Relaxed structures: R-3m Ba3V2O8(01-12) on P-3m1 SrMg2As2(0001)

3 cells of Ba3V2O8(01-12) on 8 of SrMg2As2(0001), with [01-1-1] along [1-100]; the film is strained by +2.1% and −2.7% in the plane and +0.6% along its normal. The learned potential PET-MAD placed the film on the substrate, for up to three pairs of terminations. DFT then relaxed up to 6 Å on each side of the interface, with the rest of the substrate held and the rest of the film rigid, and the same atoms of each slab alone.

The interface (48 As, 36 Ba, 48 Mg, 96 O, 24 Sr and 24 V atoms), relaxed in r2SCAN+rVV10:
276
Lattice="0 7.6245 0 -17.6079 0 0 0 0 53.76" pbc="T T F"
Mg -15.411 1.274 6.954
Mg -11.009 1.274 6.954
Mg -6.607 1.274 6.954
Mg -2.205 1.274 6.954
Mg -13.21 5.087 6.954
Mg -8.808 5.087 6.954
Mg -4.406 5.087 6.954
Mg -0.004 5.087 6.954
As -13.209 2.544 7.54
As -8.807 2.544 7.54
As -4.405 2.544 7.54
As -0.003 2.544 7.54
As -15.41 6.356 7.54
As -11.008 6.356 7.54
As -6.606 6.356 7.54
As -2.204 6.356 7.54
Sr -13.205 0.004 9.551
Sr -8.803 0.004 9.551
Sr -4.401 0.004 9.551
Sr 0.001 0.004 9.551
Sr -15.406 3.816 9.551
Sr -11.004 3.816 9.551
Sr -6.602 3.816 9.551
Sr -2.2 3.816 9.551
As -15.407 1.271 11.47
As -11.005 1.271 11.47
As -6.603 1.271 11.47
As -2.201 1.271 11.47
As -13.206 5.083 11.47
As -8.804 5.083 11.47
As -4.402 5.083 11.47
As 0 5.083 11.47
Mg -13.206 2.542 12.277
Mg -8.804 2.542 12.277
Mg -4.402 2.542 12.277
Mg 0 2.542 12.277
Mg -15.407 6.354 12.277
Mg -11.005 6.354 12.277
Mg -6.603 6.354 12.277
Mg -2.201 6.354 12.277
Mg -15.407 1.271 14.175
Mg -11.005 1.271 14.175
Mg -6.603 1.271 14.175
Mg -2.201 1.271 14.175
Mg -13.206 5.083 14.175
Mg -8.804 5.083 14.175
Mg -4.402 5.083 14.175
Mg 0 5.083 14.175
As -13.206 2.542 14.982
As -8.804 2.542 14.982
As -4.402 2.542 14.982
As 0 2.542 14.982
As -15.407 6.354 14.982
As -11.005 6.354 14.982
As -6.603 6.354 14.982
As -2.201 6.354 14.982
Sr -13.206 0 16.92
Sr -8.804 0 16.92
Sr -4.402 0 16.92
Sr 0 0 16.92
Sr -15.407 3.812 16.92
Sr -11.005 3.812 16.92
Sr -6.603 3.812 16.92
Sr -2.201 3.812 16.92
As -15.407 1.271 18.859
As -11.005 1.271 18.859
As -6.603 1.271 18.859
As -2.201 1.271 18.859
As -13.206 5.083 18.859
As -8.804 5.083 18.859
As -4.402 5.083 18.859
As 0 5.083 18.859
Mg -13.206 2.542 19.665
Mg -8.804 2.542 19.665
Mg -4.402 2.542 19.665
Mg 0 2.542 19.665
Mg -15.407 6.354 19.665
Mg -11.005 6.354 19.665
Mg -6.603 6.354 19.665
Mg -2.201 6.354 19.665
Mg -15.407 1.271 21.564
Mg -11.005 1.271 21.564
Mg -6.603 1.271 21.564
Mg -2.201 1.271 21.564
Mg -13.206 5.083 21.564
Mg -8.804 5.083 21.564
Mg -4.402 5.083 21.564
Mg 0 5.083 21.564
As -17.596 2.544 22.334
As -4.416 2.543 22.34
As -13.211 2.549 22.365
As -8.796 2.547 22.368
As -15.402 6.341 22.354
As -11.002 6.346 22.372
As -6.609 6.34 22.361
As -2.203 6.35 22.497
Sr -17.448 0.103 24.203
Sr -4.573 0.108 24.214
Sr -2.197 3.495 24.315
Sr -10.999 3.83 24.339
Sr -13.212 7.609 24.333
Sr -15.38 3.816 24.378
Sr -6.642 3.808 24.405
Sr -8.786 7.611 24.35
Mg -2.204 6.301 25.793
As -10.996 1.285 26.027
As -15.329 1.271 26.212
As -4.26 4.877 26.181
As -0.136 4.892 26.199
As -6.702 1.27 26.292
As -2.196 1.148 26.489
As -13.331 5.12 26.516
As -8.679 5.11 26.557
Mg -11.005 6.421 26.999
Mg -15.957 6.481 26.986
Mg -5.993 6.478 27.023
Mg -13.098 2.487 27.089
Mg -17.474 2.404 27.237
Mg -8.959 2.494 27.183
Mg -4.515 2.405 27.255
O -16.578 7.045 28.834
O -5.352 7.057 28.847
O -11.015 7.16 28.907
O -12.62 1.885 28.956
Ba -2.113 6.254 29.023
O -9.472 1.884 29.104
O -17.254 2.128 29.227
O -4.685 2.14 29.247
Ba -8.257 6.854 29.242
Ba -13.73 6.747 29.276
V -11.068 1.189 29.39
V -16.835 0.651 29.98
V -5.087 0.655 29.995
Ba -2.151 2.587 30.723
O -6.538 5.152 30.848
O -3.589 4.908 30.852
O -0.667 4.891 30.861
O -15.323 5.107 30.857
O -3.72 0.327 30.994
O -0.593 0.315 30.976
O -15.401 0.714 30.959
O -6.525 0.726 30.972
O -12.405 5.205 30.985
O -9.45 5.278 30.984
O -11.25 1.12 31.063
Ba -13.845 2.927 31.08
Ba -7.987 2.999 31.081
V -16.785 4.816 31.712
V -5.082 4.837 31.699
V -10.923 5.056 31.848
O -5.257 3.309 32.426
O -16.631 3.302 32.466
O -10.871 3.569 32.658
Ba -2.134 6.464 32.723
Ba -13.959 6.549 32.859
Ba -7.876 6.559 32.864
O -16.819 5.991 32.975
O -5.046 5.993 32.979
O -10.955 6.239 33.067
O -8.086 1.555 33.348
O -2.135 1.581 33.314
O -13.801 1.543 33.364
Ba -16.872 1.005 33.544
Ba -4.994 1.019 33.543
Ba -10.946 1.142 33.682
O -13.857 4.249 33.906
O -7.993 4.253 33.914
O -2.138 4.278 33.998
V -13.874 2.717 34.618
V -8.004 2.717 34.618
V -2.135 2.717 34.618
O -15.26 7.051 35.31
O -12.489 7.052 35.31
O -9.391 7.051 35.31
O -6.619 7.052 35.31
O -3.521 7.051 35.31
O -0.75 7.052 35.31
Ba -16.809 4.795 35.459
Ba -10.94 4.795 35.459
Ba -5.07 4.795 35.459
O -15.261 2.538 35.604
O -12.493 2.542 35.616
O -9.392 2.538 35.604
O -6.624 2.542 35.616
O -3.522 2.538 35.604
O -0.755 2.542 35.616
V -13.874 6.874 36.301
V -8.005 6.874 36.301
V -2.136 6.874 36.301
O -13.874 5.346 37.04
O -8.005 5.346 37.04
O -2.136 5.346 37.04
Ba -16.809 0.964 37.309
Ba -10.94 0.964 37.309
Ba -5.07 0.964 37.309
O -13.875 0.443 37.534
O -8.005 0.443 37.534
O -2.136 0.443 37.534
O -16.803 3.578 37.924
O -10.934 3.578 37.924
O -5.065 3.578 37.924
Ba -13.874 3.058 38.149
Ba -8.005 3.058 38.149
Ba -2.136 3.058 38.149
O -16.808 6.301 38.419
O -10.939 6.301 38.419
O -5.07 6.301 38.419
V -16.808 4.772 39.157
V -10.939 4.772 39.157
V -5.07 4.772 39.157
O -15.423 1.482 39.849
O -12.325 1.481 39.849
O -9.554 1.482 39.849
O -6.456 1.481 39.849
O -3.685 1.482 39.849
O -0.587 1.481 39.849
Ba -13.874 6.85 39.998
Ba -8.005 6.85 39.998
Ba -2.136 6.85 39.998
O -12.326 4.592 40.143
O -6.457 4.592 40.143
O -0.588 4.592 40.143
O -15.428 4.597 40.155
O -9.559 4.597 40.155
O -3.689 4.597 40.155
V -16.809 1.304 40.84
V -10.94 1.304 40.84
V -5.07 1.304 40.84
O -16.807 7.416 41.591
O -10.938 7.416 41.591
O -5.069 7.416 41.591
Ba -13.873 3.014 41.904
Ba -8.004 3.014 41.904
Ba -2.135 3.014 41.904
O -16.811 2.493 42.071
O -10.942 2.493 42.071
O -5.073 2.493 42.071
O -13.874 5.629 42.502
O -8.005 5.629 42.502
O -2.135 5.629 42.502
Ba -16.807 5.095 42.66
Ba -10.938 5.095 42.66
Ba -5.068 5.095 42.66
O -13.87 0.678 42.983
O -8.001 0.678 42.983
O -2.132 0.678 42.983
V -13.873 6.793 43.765
V -8.004 6.793 43.765
V -2.135 6.793 43.765
Ba -16.808 1.227 44.378
Ba -10.938 1.227 44.378
Ba -5.069 1.227 44.378
O -15.337 3.498 44.51
O -12.406 3.494 44.523
O -9.468 3.498 44.51
O -6.536 3.494 44.523
O -3.599 3.498 44.51
O -0.667 3.494 44.523
O -15.352 6.585 44.621
O -12.396 6.585 44.625
O -9.482 6.585 44.621
O -6.527 6.585 44.625
O -3.613 6.585 44.621
O -0.658 6.585 44.625
V -13.877 3.219 45.463
V -8.008 3.219 45.463
V -2.138 3.219 45.463
O -13.885 1.628 45.937
O -8.016 1.628 45.937
O -2.147 1.628 45.937
Ba -16.809 5.007 46.173
Ba -10.94 5.007 46.173
Ba -5.071 5.007 46.173
O -13.881 4.292 46.765
O -8.012 4.292 46.765
O -2.143 4.292 46.765

The strained slab of R-3m Ba3V2O8(01-12) alone (36 Ba, 96 O and 24 V atoms), relaxed in r2SCAN+rVV10:
156
Lattice="0 7.6245 0 -17.6079 0 0 0 0 32" pbc="T T F"
O -16.405 7.338 6.962
O -10.547 7.336 6.966
O -4.674 7.338 6.964
Ba -13.905 6.602 7.527
Ba -8.041 6.6 7.528
Ba -2.172 6.6 7.526
O -16.249 2.357 7.758
O -10.38 2.356 7.758
O -4.516 2.357 7.761
V -16.651 0.807 8.227
V -10.784 0.806 8.231
V -4.915 0.806 8.23
O -12.413 0.662 8.904
O -6.544 0.658 8.902
O -0.675 0.66 8.895
O -12.448 5.012 9.105
O -6.579 5.012 9.104
O -0.71 5.012 9.104
O -15.368 5.11 9.144
O -9.498 5.108 9.144
O -3.629 5.108 9.144
O -15.428 0.436 9.424
O -9.557 0.434 9.423
O -3.688 0.435 9.423
Ba -14.055 2.785 9.357
Ba -8.184 2.784 9.356
Ba -2.315 2.784 9.355
V -16.843 4.852 9.984
V -10.973 4.851 9.985
V -5.104 4.851 9.985
O -16.745 3.334 10.749
O -10.876 3.333 10.751
O -5.008 3.333 10.751
Ba -13.875 6.51 11.08
Ba -8.005 6.51 11.081
Ba -2.136 6.51 11.081
O -16.909 6.009 11.251
O -11.039 6.008 11.252
O -5.17 6.008 11.251
O -13.836 1.495 11.67
O -7.966 1.495 11.67
O -2.096 1.495 11.669
Ba -16.811 0.994 11.839
Ba -10.943 0.994 11.839
Ba -5.073 0.994 11.839
O -13.887 4.203 12.163
O -8.017 4.204 12.163
O -2.148 4.204 12.164
V -13.872 2.686 12.902
V -8.003 2.686 12.902
V -2.133 2.686 12.902
O -15.258 7.019 13.594
O -12.487 7.02 13.594
O -9.389 7.019 13.594
O -6.617 7.02 13.594
O -3.519 7.019 13.594
O -0.748 7.02 13.594
Ba -16.807 4.763 13.743
Ba -10.938 4.763 13.743
Ba -5.069 4.763 13.743
O -15.259 2.506 13.888
O -12.492 2.511 13.9
O -9.39 2.506 13.888
O -6.622 2.511 13.9
O -3.521 2.506 13.888
O -0.753 2.511 13.9
V -13.873 6.842 14.584
V -8.003 6.842 14.584
V -2.134 6.842 14.584
O -13.873 5.314 15.324
O -8.003 5.314 15.324
O -2.134 5.314 15.324
Ba -16.807 0.933 15.593
Ba -10.938 0.933 15.593
Ba -5.069 0.933 15.593
O -13.873 0.412 15.817
O -8.004 0.412 15.817
O -2.134 0.412 15.817
O -16.802 3.546 16.208
O -10.932 3.546 16.208
O -5.063 3.546 16.208
Ba -13.872 3.026 16.433
Ba -8.003 3.026 16.433
Ba -2.134 3.026 16.433
O -16.806 6.269 16.703
O -10.937 6.269 16.703
O -5.068 6.269 16.703
V -16.806 4.74 17.441
V -10.937 4.74 17.441
V -5.068 4.74 17.441
O -12.323 1.449 18.133
O -6.454 1.449 18.133
O -0.585 1.449 18.133
O -15.421 1.45 18.133
O -9.552 1.45 18.133
O -3.683 1.45 18.133
Ba -13.873 6.818 18.282
Ba -8.003 6.818 18.282
Ba -2.134 6.818 18.282
O -15.426 4.565 18.439
O -12.325 4.56 18.427
O -9.557 4.565 18.439
O -6.455 4.56 18.427
O -3.688 4.565 18.439
O -0.586 4.56 18.427
V -16.807 1.272 19.123
V -10.938 1.272 19.123
V -5.069 1.272 19.123
O -16.805 7.385 19.875
O -10.936 7.385 19.875
O -5.067 7.385 19.875
Ba -13.871 2.982 20.187
Ba -8.002 2.982 20.187
Ba -2.133 2.982 20.187
O -16.809 2.462 20.355
O -10.94 2.462 20.355
O -5.071 2.462 20.355
O -13.872 5.597 20.785
O -8.003 5.597 20.785
O -2.134 5.597 20.785
Ba -16.805 5.064 20.944
Ba -10.936 5.064 20.944
Ba -5.066 5.064 20.944
O -13.869 0.646 21.266
O -7.999 0.646 21.266
O -2.13 0.646 21.266
V -13.872 6.761 22.049
V -8.002 6.761 22.049
V -2.133 6.761 22.049
Ba -16.806 1.196 22.662
Ba -10.936 1.196 22.662
Ba -5.067 1.196 22.662
O -15.335 3.466 22.793
O -12.404 3.462 22.807
O -9.466 3.466 22.793
O -6.535 3.462 22.807
O -3.597 3.466 22.793
O -0.665 3.462 22.807
O -15.35 6.553 22.905
O -12.395 6.553 22.909
O -9.481 6.553 22.905
O -6.525 6.553 22.909
O -3.611 6.553 22.905
O -0.656 6.553 22.909
V -13.875 3.188 23.747
V -8.006 3.188 23.747
V -2.137 3.188 23.747
O -13.884 1.596 24.22
O -8.014 1.596 24.22
O -2.145 1.596 24.22
Ba -16.807 4.975 24.457
Ba -10.938 4.975 24.457
Ba -5.069 4.975 24.457
O -13.88 4.261 25.049
O -8.01 4.261 25.049
O -2.141 4.261 25.049
